Relaxed structures from a DFT study of C on O's site next to interstitial H in HfO2 (P21/c); at a 3-fold site of O

They can include metastable forms, forms that only their symmetry keeps from distorting, and reference structures, such as a clean host or a free molecule. Many lattices were held, and may come from another functional. Learned potentials proposed many of the starting structures, and made any amorphous part.

A supercell with the defect (1 C, 1 H, 32 Hf and 63 O atoms, charge +3), relaxed in r2SCAN:
97
Lattice="1.7293 0 -10.4475 9.3624 0 5.2101 -5.1136 -10.3633 0.0068" pbc="T T T"
O -1.338 -8.621 -9.609
Hf 0.406 -2.375 -9.36
Hf -2.506 -10.132 -8.889
O -0.764 -6.038 -8.674
O 4.349 -0.83 -8.652
O 1.079 -3.858 -8.004
O 1.06 -9.035 -7.947
O 1.561 -6.531 -7.765
O 1.546 -1.33 -7.735
O -1.767 -9.487 -6.958
O 3.34 -4.365 -7.003
Hf 0.009 -5.379 -6.817
Hf 5.08 -0.216 -6.767
Hf 5.06 -5.408 -6.701
Hf 2.224 -2.797 -6.364
Hf 2.225 -7.996 -6.348
Hf 7.286 -2.793 -6.266
O 3.947 -1.748 -6.059
O -1.191 -6.884 -6.007
O 3.927 -6.939 -6.043
O 0.672 -3.867 -5.414
O 0.622 -9.103 -5.336
O 5.707 -9.126 -5.318
O 5.715 -3.933 -5.298
O 1.149 -6.439 -5.17
O 6.216 -6.452 -5.097
O 1.139 -1.186 -5.137
O 6.229 -1.241 -5.122
H -0.812 -5.25 -4.654
O 2.91 -8.625 -4.418
O 2.916 -3.425 -4.411
O 8.028 -3.433 -4.38
O -2.216 -8.461 -4.287
Hf -0.346 -7.689 -4.233
Hf 4.651 -2.366 -4.151
Hf -0.373 -2.246 -4.225
Hf 4.65 -7.575 -4.131
Hf 1.791 -4.975 -3.789
C -1.275 -4.755 -3.814
Hf 1.8 -10.172 -3.694
Hf -3.313 -10.096 -3.683
Hf 6.854 -4.969 -3.692
O 3.513 -0.809 -3.455
O 3.456 -6.034 -3.433
O 8.62 -0.857 -3.423
O -0.229 -4.102 -3.044
O 0.213 -9.073 -2.733
O 5.297 -9.011 -2.706
O 5.253 -3.843 -2.695
O 0.424 -6.537 -2.591
O 5.739 -6.489 -2.474
O 0.69 -1.473 -2.529
O 5.806 -1.364 -2.517
O 2.286 -4.331 -1.859
O -2.645 -9.566 -1.753
O 2.502 -9.489 -1.794
O 7.609 -4.314 -1.794
Hf 4.16 -5.377 -1.528
Hf 4.249 -0.198 -1.539
Hf 9.35 -0.179 -1.546
Hf -0.958 -5.387 -1.407
Hf 6.401 -2.804 -1.152
Hf 1.291 -7.986 -1.109
Hf 6.429 -7.936 -1.083
Hf 1.409 -2.719 -0.967
O -2.069 -6.966 -0.875
O 2.999 -6.886 -0.829
O 3.126 -1.739 -0.796
O 8.137 -1.721 -0.806
O -0.215 -3.906 -0.173
O -0.253 -9.115 -0.118
O 4.892 -9.07 -0.105
O 4.884 -3.901 -0.065
O 0.229 -6.436 0.095
O 5.315 -6.405 0.122
O 5.42 -1.281 0.112
O 0.263 -1.241 0.111
O 2.041 -8.632 0.789
O 7.292 -3.68 0.885
O 2.091 -3.428 0.861
Hf -1.326 -7.585 1.087
Hf 3.759 -7.594 1.073
Hf 3.82 -2.329 1.125
Hf 0.899 -10.155 1.522
Hf 0.922 -4.988 1.514
Hf 5.767 -4.997 1.612
O 2.654 -6.03 1.798
O 7.74 -0.889 1.776
O 4.433 -9.066 2.502
O 4.373 -3.823 2.543
O 4.92 -6.545 2.729
O 4.939 -1.337 2.716
O 1.651 -9.527 3.414
O 6.625 -4.408 3.502
Hf 8.474 -0.245 3.684
Hf 5.545 -8.028 4.157
O 7.306 -1.755 4.399

A supercell with the defect (1 C, 1 H, 32 Hf and 63 O atoms, charge +3), relaxed in HSE06:
97
Lattice="1.7293 0 -10.4475 9.3624 0 5.2101 -5.1136 -10.3633 0.0068" pbc="T T T"
O -1.328 -8.639 -9.627
Hf 0.401 -2.375 -9.357
Hf -2.502 -10.132 -8.888
O -0.777 -6.055 -8.655
O 4.337 -0.849 -8.633
O 1.071 -9.036 -7.958
O 1.087 -3.861 -8.009
O 1.55 -6.529 -7.76
O 1.536 -1.33 -7.726
O -1.756 -9.471 -6.978
O 3.352 -4.346 -7.023
Hf 0.002 -5.38 -6.818
Hf 5.075 -0.219 -6.769
Hf 5.056 -5.408 -6.701
Hf 2.23 -7.995 -6.352
Hf 2.226 -2.801 -6.362
Hf 7.289 -2.794 -6.263
O -1.199 -6.871 -5.991
O 3.913 -6.918 -6.021
O 3.931 -1.729 -6.039
O 0.678 -3.868 -5.416
O 0.632 -9.1 -5.346
O 5.717 -9.125 -5.325
O 5.725 -3.931 -5.303
O 1.143 -6.443 -5.165
O 6.202 -6.453 -5.089
O 1.124 -1.185 -5.127
O 6.217 -1.243 -5.115
H -0.811 -5.266 -4.643
O 2.922 -8.647 -4.439
O 2.929 -3.449 -4.432
O 8.036 -3.449 -4.394
O -2.2 -8.485 -4.31
Hf -0.339 -7.696 -4.239
Hf 4.645 -2.366 -4.151
Hf -0.381 -2.242 -4.22
Hf 4.644 -7.576 -4.131
Hf 1.796 -4.976 -3.791
C -1.267 -4.753 -3.812
Hf 1.807 -10.174 -3.694
Hf -3.309 -10.093 -3.683
Hf 6.856 -4.968 -3.691
O 3.44 -6.054 -3.412
O 8.608 -0.877 -3.401
O 3.499 -0.83 -3.434
O -0.23 -4.109 -3.052
O 0.226 -9.081 -2.743
O 5.306 -9.016 -2.713
O 5.26 -3.845 -2.698
O 0.406 -6.545 -2.587
O 5.726 -6.489 -2.466
O 0.674 -1.475 -2.519
O 5.796 -1.365 -2.51
O 2.291 -4.312 -1.877
O -2.632 -9.543 -1.772
O 2.515 -9.473 -1.813
O 7.615 -4.299 -1.808
Hf 4.156 -5.379 -1.527
Hf 4.244 -0.198 -1.541
Hf 9.347 -0.18 -1.545
Hf -0.962 -5.385 -1.409
Hf 6.402 -2.802 -1.154
Hf 1.295 -7.989 -1.109
Hf 6.435 -7.937 -1.083
Hf 1.41 -2.716 -0.961
O -2.082 -6.947 -0.859
O 2.986 -6.867 -0.809
O 3.11 -1.716 -0.774
O 8.125 -1.709 -0.787
O -0.209 -3.906 -0.18
O -0.243 -9.111 -0.128
O 4.903 -9.067 -0.112
O 4.898 -3.899 -0.069
O 0.217 -6.436 0.1
O 5.304 -6.406 0.13
O 5.408 -1.281 0.118
O 0.253 -1.244 0.12
O 2.053 -8.65 0.766
O 2.104 -3.449 0.842
O 7.303 -3.694 0.883
Hf -1.33 -7.583 1.085
Hf 3.756 -7.593 1.071
Hf 3.818 -2.328 1.126
Hf 0.902 -10.153 1.519
Hf 0.926 -4.99 1.515
Hf 5.773 -4.994 1.613
O 2.64 -6.053 1.82
O 7.731 -0.899 1.792
O 4.444 -9.065 2.496
O 4.381 -3.825 2.537
O 4.917 -6.537 2.735
O 4.928 -1.335 2.722
O 1.664 -9.507 3.392
O 6.633 -4.39 3.489
Hf 8.468 -0.244 3.684
Hf 5.549 -8.027 4.158
O 7.293 -1.734 4.421

A supercell with the defect (1 C, 1 H, 32 Hf and 63 O atoms, charge +3), relaxed in PBEsol:
97
Lattice="1.7293 0 -10.4475 9.3624 0 5.2101 -5.1136 -10.3633 0.0068" pbc="T T T"
O -1.335 -8.624 -9.611
Hf 0.407 -2.371 -9.36
Hf -2.508 -10.128 -8.889
O -0.768 -6.04 -8.669
O 4.347 -0.832 -8.65
O 1.079 -3.856 -8.001
O 1.061 -9.033 -7.945
O 1.561 -6.531 -7.767
O 1.544 -1.331 -7.736
O -1.763 -9.485 -6.964
O 3.343 -4.364 -7.006
Hf 0.009 -5.383 -6.815
Hf 5.081 -0.221 -6.767
Hf 5.062 -5.412 -6.701
Hf 2.221 -2.803 -6.365
Hf 2.224 -8 -6.349
Hf 7.284 -2.797 -6.268
O 3.942 -1.746 -6.056
O -1.196 -6.881 -6.003
O 3.926 -6.939 -6.042
O 0.669 -3.869 -5.411
O 0.624 -9.103 -5.334
O 5.708 -9.128 -5.316
O 5.716 -3.933 -5.297
O 1.149 -6.44 -5.173
O 6.216 -6.451 -5.098
O 1.14 -1.185 -5.139
O 6.227 -1.239 -5.124
H -0.81 -5.272 -4.656
O 2.913 -8.625 -4.42
O 2.916 -3.426 -4.415
O 8.029 -3.434 -4.382
O -2.213 -8.468 -4.296
Hf -0.344 -7.685 -4.235
Hf 4.652 -2.362 -4.151
Hf -0.37 -2.242 -4.225
Hf 4.653 -7.57 -4.13
Hf 1.789 -4.972 -3.789
C -1.27 -4.748 -3.808
Hf 1.798 -10.166 -3.694
Hf -3.315 -10.092 -3.682
Hf 6.852 -4.963 -3.692
O 3.454 -6.035 -3.433
O 8.616 -0.858 -3.421
O 3.51 -0.813 -3.45
O -0.227 -4.099 -3.044
O 0.212 -9.072 -2.732
O 5.297 -9.011 -2.704
O 5.253 -3.843 -2.695
O 0.422 -6.536 -2.593
O 5.736 -6.49 -2.475
O 0.69 -1.469 -2.528
O 5.806 -1.365 -2.52
O 2.29 -4.331 -1.861
O -2.639 -9.56 -1.756
O 2.503 -9.489 -1.796
O 7.611 -4.313 -1.795
Hf 4.161 -5.381 -1.527
Hf 4.253 -0.202 -1.538
Hf 9.35 -0.184 -1.545
Hf -0.959 -5.392 -1.409
Hf 6.398 -2.808 -1.153
Hf 1.288 -7.99 -1.109
Hf 6.426 -7.943 -1.084
Hf 1.408 -2.723 -0.965
O -2.074 -6.963 -0.867
O 2.997 -6.887 -0.828
O 3.121 -1.734 -0.791
O 8.133 -1.719 -0.805
O -0.214 -3.91 -0.169
O -0.252 -9.115 -0.116
O 4.891 -9.072 -0.103
O 4.888 -3.901 -0.064
O 0.229 -6.437 0.094
O 5.313 -6.405 0.118
O 5.419 -1.279 0.109
O 0.261 -1.241 0.111
O 2.043 -8.632 0.786
O 7.296 -3.683 0.885
O 2.095 -3.428 0.86
Hf -1.324 -7.579 1.088
Hf 3.762 -7.589 1.073
Hf 3.823 -2.324 1.126
Hf 0.897 -10.15 1.521
Hf 0.919 -4.984 1.513
Hf 5.768 -4.996 1.612
O 2.654 -6.028 1.799
O 7.738 -0.888 1.777
O 4.434 -9.063 2.504
O 4.374 -3.82 2.545
O 4.921 -6.546 2.728
O 4.939 -1.336 2.715
O 1.655 -9.527 3.412
O 6.627 -4.408 3.5
Hf 8.477 -0.25 3.683
Hf 5.543 -8.033 4.158
O 7.304 -1.756 4.4

A supercell with the defect (1 C, 1 H, 32 Hf and 63 O atoms, charge +3), relaxed in RPBE:
97
Lattice="1.7293 0 -10.4475 9.3624 0 5.2101 -5.1136 -10.3633 0.0068" pbc="T T T"
O -1.361 -8.583 -9.571
Hf 0.41 -2.374 -9.366
Hf -2.508 -10.133 -8.888
O -0.736 -6.001 -8.715
O 4.376 -0.791 -8.692
O 1.071 -3.85 -7.997
O 1.046 -9.031 -7.934
O 1.578 -6.537 -7.775
O 1.561 -1.333 -7.747
O 3.314 -4.406 -6.966
O -1.788 -9.519 -6.918
Hf 0.017 -5.377 -6.822
Hf 5.083 -0.215 -6.766
Hf 5.064 -5.409 -6.701
Hf 2.224 -2.796 -6.366
Hf 2.221 -7.997 -6.344
Hf 7.283 -2.792 -6.267
O 3.957 -6.982 -6.084
O 3.978 -1.792 -6.101
O -1.179 -6.901 -6.032
O 0.661 -3.87 -5.409
O 0.605 -9.105 -5.323
O 5.694 -9.134 -5.308
O 5.7 -3.938 -5.289
O 1.158 -6.431 -5.179
O 1.162 -1.18 -5.153
O 6.233 -6.449 -5.107
O 6.244 -1.233 -5.133
H -0.823 -5.239 -4.648
O 2.884 -8.579 -4.379
O 2.884 -3.374 -4.369
O 8.004 -3.392 -4.345
O -2.249 -8.403 -4.236
Hf -0.358 -7.675 -4.224
Hf 4.654 -2.365 -4.152
Hf -0.359 -2.244 -4.235
Hf 4.656 -7.573 -4.132
Hf 1.79 -4.974 -3.785
C -1.282 -4.743 -3.797
Hf 1.794 -10.165 -3.693
Hf -3.312 -10.095 -3.682
Hf 6.855 -4.968 -3.694
O 3.487 -5.993 -3.474
O 3.548 -0.758 -3.5
O 8.648 -0.811 -3.468
O -0.232 -4.085 -3.024
O 0.197 -9.057 -2.72
O 5.288 -9.002 -2.696
O 5.24 -3.837 -2.688
O 0.443 -6.523 -2.601
O 5.755 -6.488 -2.483
O 0.717 -1.473 -2.545
O 5.822 -1.363 -2.529
O 2.478 -9.523 -1.759
O 2.273 -4.372 -1.825
O 7.597 -4.341 -1.771
O -2.672 -9.615 -1.713
Hf 9.352 -0.177 -1.551
Hf 4.163 -5.373 -1.525
Hf 4.254 -0.2 -1.538
Hf -0.964 -5.394 -1.406
Hf 6.401 -2.808 -1.153
Hf 1.287 -7.981 -1.11
Hf 6.425 -7.933 -1.08
Hf 1.409 -2.725 -0.976
O -2.041 -7.015 -0.913
O 3.024 -6.923 -0.868
O 3.16 -1.791 -0.844
O 8.159 -1.747 -0.842
O -0.224 -3.912 -0.163
O -0.264 -9.125 -0.105
O 4.881 -9.076 -0.096
O 4.874 -3.908 -0.056
O 0.245 -6.435 0.087
O 5.33 -6.401 0.11
O 5.439 -1.281 0.104
O 0.278 -1.235 0.097
O 2.016 -8.593 0.827
O 7.278 -3.659 0.91
O 2.066 -3.387 0.894
Hf -1.32 -7.588 1.087
Hf 3.763 -7.596 1.074
Hf 3.824 -2.33 1.121
Hf 0.896 -10.157 1.525
Hf 0.921 -4.987 1.511
Hf 5.768 -5.008 1.619
O 7.76 -0.863 1.743
O 2.688 -5.983 1.756
O 4.418 -9.065 2.51
O 4.366 -3.819 2.551
O 4.928 -6.562 2.724
O 4.956 -1.342 2.707
O 1.627 -9.568 3.454
O 6.599 -4.45 3.543
Hf 8.481 -0.247 3.681
Hf 5.544 -8.033 4.159
O 7.335 -1.802 4.356
